Relaxed surfaces of SbTe2AlBe2 (Imm2)

Miller indices refer to the conventional cell with roughly a = 12.3 Å, b = 4.1 Å, c = 5.8 Å. A slab's termination, or an adsorbate's site, needn't be the most stable one. Unless it was free, the lattice is the bulk crystal's, which may come from another functional.

A (100) slab (3 Al, 6 Be, 3 Sb and 6 Te atoms), relaxed in r2SCAN+rVV10:
18
Lattice="4.1339 0 0 0 5.8011 0 0 0 30.9371" pbc="T T F"
Te 0 5.686 7.017
Be 2.067 4.594 7.685
Al 0 1.336 9.242
Sb 2.067 2.897 9.332
Be 2.067 4.201 11.389
Te 0 5.597 11.448
Te 2.067 2.688 13.314
Be 0 1.299 13.4
Sb 0 0.025 15.469
Al 2.067 4.254 15.469
Be 0 1.299 17.537
Te 2.067 2.688 17.623
Be 2.067 4.201 19.548
Te 0 5.597 19.489
Sb 2.067 2.897 21.606
Al 0 1.336 21.696
Be 2.067 4.594 23.252
Te 0 5.686 23.92

A (312) slab (5 Al, 10 Be, 5 Sb and 10 Te atoms), relaxed in r2SCAN+rVV10 with the first 6 atoms held:
30
Lattice="7.1204 0 0 -0.0369 10.0999 0 0 0 22.7252" pbc="T T F"
Te 1.131 6.864 11.252
Be 1.183 9.354 11.345
Al 3.568 2.592 11.385
Te 6.077 3.498 11.36
Be 5.957 5.988 11.353
Sb 3.49 10.095 11.473
Sb 6.102 3.102 6.964
Te 3.553 0.109 7.074
Te 1.354 6.852 7.156
Be 3.932 2.427 7.711
Al 6.227 5.557 7.68
Be 1.502 9.15 7.798
Be 7.109 2.674 9.176
Te 2.338 3.505 9.185
Be 2.379 5.991 9.245
Te 0.104 0.168 9.337
Al 4.693 9.309 9.276
Sb 4.681 6.706 9.407
Te 7.066 0.153 13.293
Te 4.856 6.862 13.42
Be 4.738 9.346 13.439
Be -0.004 2.653 13.451
Sb 2.292 3.409 13.523
Al 2.307 6.024 13.557
Be 3.911 2.419 14.936
Be 6.26 5.72 14.996
Al 1.487 9.062 15.014
Te 5.995 3.392 15.508
Te 3.807 0.083 15.581
Sb 1.19 6.67 15.882

A (010) slab (5 Al, 10 Be, 5 Sb and 10 Te atoms), relaxed in r2SCAN+rVV10:
30
Lattice="5.8011 0 0 0 12.3311 0 0 0 22.5478" pbc="T T F"
Sb 5.794 0 6.764
Te 5.634 3.972 7.066
Te 5.634 8.359 7.066
Be 1.058 1.95 7.643
Be 1.058 10.382 7.643
Al 1.051 6.166 7.688
Al 4.514 0 9.036
Te 2.85 2.122 9.238
Be 4.341 4.063 9.191
Sb 3.118 6.166 9.2
Be 4.341 8.269 9.191
Te 2.85 10.209 9.238
Sb 0.11 0 11.274
Be 1.466 2.012 11.274
Te 5.733 3.983 11.274
Al 1.471 6.166 11.274
Te 5.733 8.348 11.274
Be 1.466 10.319 11.274
Te 2.85 2.122 13.31
Sb 3.118 6.166 13.348
Te 2.85 10.209 13.31
Be 4.341 4.063 13.357
Be 4.341 8.269 13.357
Al 4.514 0 13.512
Be 1.058 1.95 14.905
Al 1.051 6.166 14.86
Be 1.058 10.382 14.905
Te 5.634 3.972 15.482
Te 5.634 8.359 15.482
Sb 5.794 0 15.784
